Relaxed point defects in HfSiO4 (I41/amd)

Each is one defect in a periodic cell, named by the atoms that it adds and removes. Nearby atoms may have rearranged, and its site needn't be the most stable one. Unless it was free, the lattice is the bulk crystal's, which may come from another functional.

One O vacancy (Hf16O63Si16), loosely relaxed in r2SCAN:
95
Lattice="6.5819 -6.5819 5.9715 6.5819 6.5819 5.9715 -6.5819 -6.5819 5.9715" pbc="T T T"
O -1.212 -1.636 2.648
O 1.211 -1.636 2.649
Si -0.001 -1.646 3.74
Hf 3.266 1.645 3.723
O 3.288 -2.862 4.148
O 3.29 -0.432 4.149
O -0.001 -2.868 4.808
O 0 -0.44 4.822
Hf -0.002 -4.934 5.227
Si 3.288 -1.646 5.23
O -4.515 -4.952 5.643
O 4.512 -4.952 5.64
O -2.078 -4.928 5.637
O 2.076 -4.929 5.635
O 2.071 1.653 5.629
O 4.506 1.652 5.639
O 4.508 -1.651 6.305
O 2.073 -1.647 6.315
Si -3.293 -4.933 6.719
Si 3.292 -4.934 6.717
Hf 6.583 -1.672 6.731
Hf -0.002 -1.628 6.731
Si 3.287 1.65 6.712
Hf 6.583 4.926 6.746
O -0.001 -6.143 7.128
O 6.58 -3.784 7.107
O -0.001 -3.705 7.14
O 6.581 0.426 7.127
O 6.581 2.868 7.134
O -3.283 -6.154 7.794
O 3.283 -6.152 7.794
O -3.288 -3.715 7.797
O 3.288 -3.717 7.796
O 3.287 0.433 7.794
O 3.289 2.868 7.794
Si 6.582 -5.134 8.109
Hf -3.285 -8.223 8.212
Hf 3.283 -8.222 8.216
Si -0.001 -4.927 8.214
Hf 3.288 -1.643 8.217
Si 6.581 1.638 8.209
O -1.217 -8.216 8.623
O 1.215 -8.216 8.622
O 5.365 -1.648 8.617
O 7.797 -1.649 8.618
O -1.216 -1.604 8.655
O 1.213 -1.604 8.654
O 5.369 -4.978 9.268
O 7.794 -4.977 9.269
O -1.218 -4.931 9.293
O 1.217 -4.931 9.292
O 5.363 1.645 9.286
O 7.798 1.645 9.287
Si -0.001 -8.204 9.699
Hf 3.313 -4.936 9.7
Si 6.581 -1.651 9.698
Si -0.001 -1.607 9.74
Hf 3.291 1.645 9.701
Hf 9.87 1.646 9.695
O 3.292 -9.445 10.119
O 3.29 -7.013 10.12
O 3.287 -2.856 10.118
O 9.875 -2.856 10.119
O 3.297 -0.423 10.118
O 9.865 -0.425 10.118
O -0.002 -9.427 10.773
O -0.002 -7.002 10.785
O 6.582 -2.861 10.777
O -0.002 -2.838 10.803
O 6.581 -0.43 10.776
O -0.002 -0.405 10.869
Hf 6.579 -4.937 11.144
Hf 0.001 -11.472 11.183
Si 3.292 -8.228 11.201
Hf 0.002 -4.936 11.192
Si 3.287 -1.64 11.198
Si 9.875 -1.64 11.199
O 2.074 -4.93 11.611
O 4.51 -4.929 11.602
O 2.072 -8.234 12.275
O 4.508 -8.228 12.285
O 2.069 -1.626 12.281
O 4.504 -1.644 12.276
O 8.658 -1.644 12.277
O 11.093 -1.627 12.282
Si 3.293 -4.932 12.684
Hf 6.579 -1.645 12.681
O 6.582 -6.144 13.096
O 6.582 -3.705 13.097
O 3.293 -6.15 13.765
O 3.29 -3.713 13.765
Hf 3.291 -8.224 14.183
Si 6.581 -4.925 14.167
O 5.366 -4.927 15.255
O 7.796 -4.927 15.254

One O vacancy (Hf16O63Si16, charge -2), loosely relaxed in r2SCAN:
95
Lattice="6.5819 -6.5819 5.9715 6.5819 6.5819 5.9715 -6.5819 -6.5819 5.9715" pbc="T T T"
O -1.273 -1.712 2.722
O 1.27 -1.707 2.721
Si -0.001 -1.619 3.724
Hf 3.272 1.649 3.737
O 3.322 -2.87 4.158
O 3.301 -0.433 4.153
O 0.001 -2.845 4.829
O -0.003 -0.429 4.834
Hf -0.001 -4.918 5.211
Si 3.303 -1.649 5.227
O -4.484 -4.943 5.619
O -2.066 -4.928 5.647
O 2.065 -4.931 5.647
O 4.484 -4.943 5.62
O 4.49 1.63 5.627
O 2.066 1.656 5.648
O 4.505 -1.658 6.319
O 2.081 -1.645 6.297
Si -3.291 -4.928 6.718
Si 3.289 -4.928 6.718
Hf 6.581 -1.729 6.738
Hf -0.001 -1.634 6.713
Si 3.292 1.648 6.714
Hf 6.58 5.513 6.879
O -0.001 -6.152 7.107
O 6.581 -3.853 7.144
O 0 -3.718 7.145
O 6.583 2.82 7.08
O 6.581 0.363 7.179
O -3.311 -6.143 7.798
O 3.311 -6.142 7.799
O -3.287 -3.71 7.796
O 3.283 -3.71 7.795
O 3.303 0.428 7.789
O 3.293 2.867 7.788
Si 6.581 -5.257 8.142
Hf -3.302 -8.227 8.215
Hf 3.3 -8.227 8.215
Si -0.001 -4.951 8.215
Hf 3.281 -1.643 8.215
Si 6.582 1.65 8.182
O -1.215 -8.218 8.627
O 1.212 -8.216 8.627
O 5.358 -1.688 8.637
O 7.804 -1.687 8.637
O -1.219 -1.609 8.598
O 1.217 -1.609 8.599
O -1.242 -4.995 9.253
O 1.24 -4.996 9.254
O 5.358 -4.928 9.306
O 7.804 -4.931 9.306
O 5.368 1.656 9.292
O 7.794 1.654 9.293
Si -0.001 -8.201 9.719
Hf 3.308 -4.932 9.709
Si -0.001 -1.676 9.697
Si 6.581 -1.657 9.704
Hf 3.29 1.651 9.697
Hf 9.872 1.651 9.697
O 3.256 -9.451 10.129
O 3.281 -7.014 10.125
O 3.243 -2.844 10.138
O 9.918 -2.845 10.139
O 3.302 -0.42 10.111
O 9.861 -0.421 10.11
O -0.002 -2.991 10.578
O -0.001 -0.432 10.741
O -0.001 -9.414 10.803
O -0.002 -6.996 10.798
O 6.582 -2.846 10.806
O 6.581 -0.426 10.765
Hf 6.581 -4.927 11.146
Hf 0 -11.538 11.179
Si 3.277 -8.231 11.199
Hf -0.001 -4.89 11.227
Si 3.254 -1.618 11.213
Si 9.908 -1.618 11.213
O 2.09 -4.953 11.597
O 4.514 -4.924 11.62
O 2.074 -8.239 12.29
O 4.499 -8.23 12.269
O 4.493 -1.645 12.273
O 8.669 -1.644 12.273
O 2.053 -1.534 12.303
O 11.109 -1.533 12.303
Si 3.288 -4.934 12.686
Hf 6.581 -1.643 12.691
O 6.581 -6.144 13.083
O 6.582 -3.703 13.105
O 3.277 -6.154 13.76
O 3.286 -3.715 13.76
Hf 3.299 -8.225 14.186
Si 6.581 -4.934 14.165
O 5.343 -4.942 15.214
O 7.819 -4.943 15.215

One O vacancy (Hf16O63Si16, charge -4), loosely relaxed in r2SCAN:
95
Lattice="6.5819 -6.5819 5.9715 6.5819 6.5819 5.9715 -6.5819 -6.5819 5.9715" pbc="T T T"
O -1.301 -1.796 2.733
O 1.299 -1.797 2.733
Si -0.001 -1.545 3.679
Hf 3.235 1.65 3.73
O 3.315 -2.854 4.143
O 3.286 -0.423 4.159
O -0.001 -2.802 4.818
O -0.002 -0.421 4.864
Hf -0.001 -4.88 5.202
Si 3.298 -1.647 5.222
O -4.42 -4.866 5.557
O 4.418 -4.864 5.559
O 4.491 1.632 5.623
O -2.04 -4.921 5.664
O 2.037 -4.921 5.665
O 2.067 1.66 5.655
O 4.499 -1.661 6.314
O 2.082 -1.649 6.303
Si -3.291 -4.927 6.712
Si 3.288 -4.927 6.713
Hf 6.58 -1.784 6.736
Hf 0 -1.622 6.707
Si 3.294 1.645 6.711
Hf 6.581 5.523 6.926
O -0.001 -6.146 7.12
O 6.583 2.804 7.065
O 6.581 -3.818 7.184
O -0.001 -3.7 7.152
O 6.582 0.347 7.177
O -3.26 -6.141 7.795
O 3.257 -6.141 7.794
O -3.297 -3.709 7.795
O 3.294 -3.707 7.795
O 3.317 0.417 7.774
O 3.285 2.864 7.78
Si 6.578 -5.469 8.054
Hf -3.313 -8.223 8.198
Hf 3.311 -8.222 8.196
Si -0.001 -4.94 8.219
Hf 3.288 -1.64 8.215
Si 6.581 1.638 8.172
O -1.216 -8.224 8.629
O 1.214 -8.223 8.63
O 5.353 -1.681 8.646
O 7.809 -1.681 8.646
O -1.22 -1.592 8.621
O 1.219 -1.591 8.622
O -1.244 -4.975 9.255
O 1.243 -4.975 9.256
O 5.375 -4.949 9.318
O 7.787 -4.949 9.318
O 5.37 1.665 9.284
O 7.793 1.664 9.283
Si -0.001 -8.219 9.724
Hf 3.346 -4.933 9.697
Si -0.001 -1.656 9.723
Si 6.581 -1.639 9.706
Hf 3.275 1.669 9.69
Hf 9.889 1.668 9.694
O 3.264 -9.435 10.115
O 3.295 -7.005 10.13
O 3.262 -2.841 10.13
O 9.9 -2.842 10.13
O 3.315 -0.418 10.111
O 9.848 -0.417 10.111
O -0.001 -2.984 10.586
O -0.001 -9.425 10.805
O -0.001 -6.995 10.783
O 6.58 -2.83 10.805
O -0.001 -0.432 10.788
O 6.58 -0.401 10.757
Hf 6.582 -4.914 11.117
Si 3.282 -8.229 11.194
Hf -0.002 -4.903 11.217
Si 3.279 -1.62 11.211
Si 9.884 -1.62 11.211
Hf -0.003 -11.59 11.401
O 2.09 -4.95 11.593
O 4.513 -4.921 11.624
O 2.081 -8.242 12.287
O 4.498 -8.231 12.275
O 2.1 -1.565 12.307
O 4.528 -1.648 12.256
O 8.634 -1.648 12.255
O 11.063 -1.566 12.306
Si 3.286 -4.937 12.681
Hf 6.582 -1.637 12.699
O 6.581 -6.145 13.088
O 6.581 -3.698 13.112
O 3.263 -6.164 13.745
O 3.295 -3.719 13.752
Hf 3.292 -8.223 14.19
Si 6.582 -4.934 14.181
O 5.321 -4.96 15.187
O 7.842 -4.96 15.188

One O vacancy (Hf16O63Si16, charge -3, atomic moments summing to 0.6 μB), loosely relaxed in r2SCAN:
95
Lattice="6.5819 -6.5819 5.9715 6.5819 6.5819 5.9715 -6.5819 -6.5819 5.9715" pbc="T T T"
O -1.285 -1.75 2.732
O 1.283 -1.75 2.733
Si -0.001 -1.598 3.711
Hf 3.25 1.65 3.731
O 3.318 -2.862 4.152
O 3.294 -0.428 4.156
O -0.001 -2.833 4.832
O -0.002 -0.43 4.848
Hf -0.001 -4.904 5.207
Si 3.3 -1.647 5.225
O -4.45 -4.9 5.589
O 4.449 -4.9 5.59
O 4.489 1.63 5.626
O -2.052 -4.926 5.653
O 2.05 -4.927 5.652
O 2.066 1.658 5.65
O 4.503 -1.658 6.316
O 2.082 -1.646 6.3
Si -3.287 -4.925 6.716
Si 3.285 -4.925 6.716
Hf 6.581 -1.76 6.737
Hf -0.001 -1.626 6.712
Si 3.291 1.648 6.713
Hf 6.582 5.542 6.901
O -0.001 -6.149 7.112
O 0 -3.712 7.15
O 6.582 2.802 7.075
O 6.582 -3.835 7.15
O 6.581 0.349 7.182
O -3.281 -6.139 7.796
O 3.279 -6.139 7.796
O -3.288 -3.707 7.794
O 3.286 -3.707 7.794
O 3.306 0.425 7.784
O 3.284 2.863 7.788
Si 6.581 -5.35 8.09
Hf -3.313 -8.223 8.202
Hf 3.311 -8.223 8.202
Si -0.001 -4.948 8.219
Hf 3.283 -1.641 8.216
Si 6.581 1.639 8.181
O -1.217 -8.219 8.629
O 1.215 -8.218 8.63
O 5.357 -1.687 8.639
O 7.805 -1.687 8.638
O -1.22 -1.6 8.608
O 1.218 -1.6 8.608
O -1.242 -4.988 9.256
O 1.241 -4.988 9.256
O 5.363 -4.932 9.314
O 7.799 -4.932 9.314
O 5.367 1.655 9.29
O 7.795 1.654 9.29
Si -0.001 -8.206 9.72
Hf 3.33 -4.932 9.703
Si -0.001 -1.668 9.708
Si 6.581 -1.652 9.704
Hf 3.283 1.66 9.698
Hf 9.879 1.66 9.697
O 3.262 -9.444 10.123
O 3.287 -7.009 10.127
O 3.256 -2.842 10.131
O 9.906 -2.843 10.131
O 3.314 -0.419 10.108
O 9.849 -0.419 10.108
O -0.001 -2.989 10.579
O -0.001 -9.419 10.8
O -0.002 -6.995 10.791
O 6.581 -2.837 10.807
O -0.001 -0.432 10.759
O 6.581 -0.416 10.76
Hf 6.581 -4.922 11.118
Si 3.28 -8.229 11.196
Hf 0 -4.889 11.227
Si 3.274 -1.619 11.21
Si 9.888 -1.619 11.21
Hf -0.001 -11.561 11.264
O 2.092 -4.952 11.597
O 4.514 -4.923 11.622
O 2.077 -8.24 12.287
O 4.498 -8.229 12.272
O 4.517 -1.648 12.263
O 8.644 -1.648 12.263
O 2.092 -1.549 12.305
O 11.07 -1.55 12.305
Si 3.289 -4.934 12.684
Hf 6.581 -1.644 12.698
O 6.581 -6.144 13.087
O 6.582 -3.702 13.112
O 3.274 -6.158 13.755
O 3.296 -3.719 13.76
Hf 3.297 -8.223 14.187
Si 6.581 -4.935 14.174
O 5.341 -4.951 15.217
O 7.821 -4.951 15.217

One O vacancy (Hf16O63Si16, charge -1, atomic moments summing to 0.7 μB), loosely relaxed in r2SCAN:
95
Lattice="6.5819 -6.5819 5.9715 6.5819 6.5819 5.9715 -6.5819 -6.5819 5.9715" pbc="T T T"
O -1.248 -1.683 2.713
O 1.245 -1.679 2.713
Hf 3.271 1.645 3.727
Si -0.001 -1.65 3.757
O 3.316 -2.868 4.156
O 3.302 -0.434 4.153
O 0 -2.866 4.837
O -0.002 -0.44 4.834
Hf -0.001 -4.932 5.218
Si 3.299 -1.649 5.231
O -4.498 -4.957 5.629
O 4.497 -4.957 5.628
O -2.071 -4.931 5.641
O 2.07 -4.933 5.64
O 4.497 1.644 5.632
O 2.068 1.654 5.636
O 4.51 -1.652 6.315
O 2.078 -1.647 6.305
Si -3.292 -4.934 6.718
Si 3.29 -4.935 6.717
Hf 6.582 -1.688 6.738
Hf -0.001 -1.633 6.729
Si 3.288 1.651 6.712
Hf 6.582 5.267 6.853
O -0.001 -6.152 7.112
O 6.581 -3.841 7.122
O 0 -3.715 7.149
O 6.58 0.433 7.149
O 6.581 2.91 7.109
O -3.295 -6.153 7.795
O 3.294 -6.152 7.796
O -3.288 -3.715 7.795
O 3.286 -3.716 7.795
O 3.296 0.433 7.791
O 3.289 2.869 7.79
Si 6.581 -5.22 8.116
Hf -3.288 -8.226 8.219
Hf 3.286 -8.226 8.222
Si -0.001 -4.947 8.215
Hf 3.282 -1.645 8.215
Si 6.582 1.693 8.186
O -1.215 -8.214 8.626
O 1.212 -8.214 8.625
O 5.363 -1.666 8.622
O 7.799 -1.666 8.623
O -1.218 -1.6 8.616
O 1.216 -1.6 8.616
O -1.232 -4.98 9.271
O 1.23 -4.981 9.27
O 5.361 -4.975 9.279
O 7.801 -4.976 9.279
O 5.366 1.671 9.285
O 7.796 1.671 9.286
Si -0.001 -8.198 9.713
Hf 3.308 -4.936 9.703
Si -0.001 -1.652 9.71
Si 6.581 -1.655 9.697
Hf 3.292 1.647 9.7
Hf 9.87 1.647 9.696
O 3.264 -9.451 10.127
O 3.28 -7.016 10.124
O 3.261 -2.851 10.128
O 9.901 -2.851 10.129
O 3.3 -0.424 10.114
O 9.863 -0.425 10.114
O -0.002 -2.938 10.652
O -0.001 -9.417 10.793
O -0.002 -6.997 10.799
O 6.581 -2.856 10.786
O -0.002 -0.43 10.794
O 6.581 -0.429 10.767
Hf 6.58 -4.938 11.133
Hf 0.001 -11.5 11.177
Si 3.281 -8.231 11.202
Hf 0.001 -4.891 11.208
Si 3.265 -1.631 11.207
Si 9.897 -1.631 11.207
O 2.083 -4.938 11.604
O 4.513 -4.927 11.609
O 2.07 -8.234 12.285
O 4.502 -8.231 12.275
O 2.055 -1.576 12.298
O 4.496 -1.647 12.274
O 8.666 -1.647 12.275
O 11.107 -1.576 12.299
Si 3.291 -4.931 12.684
Hf 6.58 -1.648 12.683
O 6.581 -6.14 13.084
O 6.582 -3.704 13.097
O 3.285 -6.15 13.763
O 3.291 -3.712 13.762
Hf 3.297 -8.226 14.183
Si 6.581 -4.929 14.163
O 5.355 -4.934 15.233
O 7.807 -4.935 15.232
